Relaxed surfaces of Ti2GaAl (P4/mmm)

Miller indices refer to the conventional cell with roughly a = 4.0 Å, c = 4.0 Å. A slab's termination, or an adsorbate's site, needn't be the most stable one. Unless it was free, the lattice is the bulk crystal's, which may come from another functional.

A (111) slab (4 Al, 4 Ga and 8 Ti atoms), relaxed in RPBE:
16
Lattice="5.6684 0 0 2.8342 4.9644 0 0 0 21.6808" pbc="T T F"
Al 2.834 3.299 7.229
Ga 5.668 3.292 7.282
Ti 1.415 0.825 7.416
Ti 4.253 0.825 7.416
Ga 2.834 1.728 9.665
Al 5.668 1.732 9.664
Ti 4.249 4.211 9.698
Ti 7.088 4.211 9.698
Al 2.834 0.106 12.016
Ga 5.668 0.11 12.016
Ti 4.249 2.592 11.983
Ti 7.088 2.592 11.983
Ti 1.419 1.013 14.265
Ti 4.249 1.013 14.265
Ga 5.668 3.511 14.398
Al 2.834 3.504 14.452

A (111) slab with Cl added as an adsorbate (12 Al, 1 Cl, 12 Ga and 24 Ti atoms), relaxed in RPBE with the first 24 atoms held:
49
Lattice="8.5027 4.9644 0 -8.5027 4.9644 0 0 0 21.6808" pbc="T T F"
Al -2.834 3.299 5.979
Ga 0 3.292 6.032
Al 2.834 3.299 5.979
Ga -2.834 8.256 6.032
Al 0 8.264 5.979
Ga 2.834 8.256 6.032
Ti -7.088 5.79 6.166
Ti -4.249 5.79 6.166
Ti -1.419 5.79 6.166
Ti 1.419 5.79 6.166
Ti 4.249 5.79 6.166
Ti 7.088 5.79 6.166
Ga -2.834 1.728 8.415
Al 0 1.732 8.414
Ga 2.834 1.728 8.415
Ti -7.088 4.211 8.448
Ti -4.249 4.211 8.448
Ti -1.42 4.211 8.448
Ti 1.42 4.211 8.448
Ti 4.249 4.211 8.448
Ti 7.088 4.211 8.448
Al -2.834 6.697 8.414
Ga 0 6.692 8.415
Al 2.834 6.697 8.414
Ti 1.41 2.59 10.724
Ti 4.24 2.592 10.699
Ga -2.834 5.097 10.732
Ti -1.406 7.557 10.699
Ti 1.424 7.554 10.724
Ga -0.012 0.11 10.775
Ti -4.24 2.603 10.791
Ti -1.429 2.603 10.791
Al -5.68 5.068 10.763
Al 0.012 5.068 10.763
Ga 2.846 5.075 10.775
Al 5.668 5.07 10.788
Ti 1.391 1.029 13.009
Ti -4.264 5.98 12.975
Ti -1.404 5.98 12.975
Ti 1.443 5.994 13.009
Ti -1.433 0.966 13.105
Ga 5.668 3.447 13.071
Ga -5.683 3.54 13.146
Ga 0.015 3.54 13.147
Al -2.834 3.625 13.141
Ti 4.267 5.93 13.105
Al 2.835 3.497 13.181
Al 0 8.461 13.182
Cl -2.834 1.724 15.028
